Crystal record: Rb2InH5 (P4/mmm)

This crystal was modelled from K2AlH5 (P4/mmm; itself a constructed crystal) by replacing Al by In, then replacing K by Rb.

VASP relaxed the cell in PBEsol, with PBE PAW potentials (H, Rb_sv, In_d), a 520 eV cutoff, Gaussian smearing of 0.02 eV. A copy was also relaxed with the hybrid HSE06 (VASP), the machine-learned potential PET-OMAD-S and r2SCAN (GPAW).

Computing times, on virtual CPUs of a shared Intel Xeon server
Method | k-points | One run
PBEsol (VASP) | 4×4×6 | not given
r2SCAN (GPAW) | 4×4×6 | 2.2 min on 2 CPUs
HSE06 (VASP) | 3×3×4 | not given
PET-OMAD-S | n/a | under 1 s on 1 CPU
One run is the wall time to compute the 8-atom cell from scratch, at fixed geometry with those k-points, plus any analysis of its bands, orbitals and charges, which differs between methods. Semilocal runs correct the energies, forces and stresses of HSE06 (VASP) for a coarse k-mesh, and a single run's time leaves them out.

The HSE06 k-mesh is coarse, which can put its gap about 0.05 eV off.

Property | Method and value
Band gap (eV) | PBEsol gives 1.22, HSE06 gives 2.32, r2SCAN gives 1.77
Formation energy (eV/atom) | PBEsol gives −0.086, HSE06 gives −0.074, PET-OMAD-S gives −0.090, r2SCAN gives −0.143
Volume per atom (Å³) | PBEsol gives 18.88, HSE06 gives 19.88, PET-OMAD-S gives 18.92, r2SCAN gives 19.51
Mean static permittivity | PBEsol gives 10.9
Bulk modulus (GPa) | PBEsol gives 17, PET-OMAD-S gives 15, r2SCAN gives 17
Harmonic-mean electron mass (m_e) | PBEsol gives 0.390, HSE06 gives 0.404, r2SCAN gives 0.409

In PBEsol the gap is indirect; the valence edge is mainly H s. Local-orbital LDA in the program SIESTA disagrees on the formation energy, giving −0.272 eV/atom. The hybrid revM06 in the program VASP has no result, as it failed a test of convergence.

At 0 K, PBEsol finds no imaginary vibration at the zone centre.

The crystal is tetragonal (P4/mmm). Its primitive cell in fractional coordinates:
a, b, c = 6.17, 6.17, 3.968 Å; α, β, γ = 90°, 90°, 90°
H 0 0 0.5
H 0.2206 0.2206 0
H 0.7794 0.7794 0
H 0.7794 0.2206 0
H 0.2206 0.7794 0
In 0 0 0
Rb 0 0.5 0.5
Rb 0.5 0 0.5

In has 6 H at 1.93 to 1.98 Å.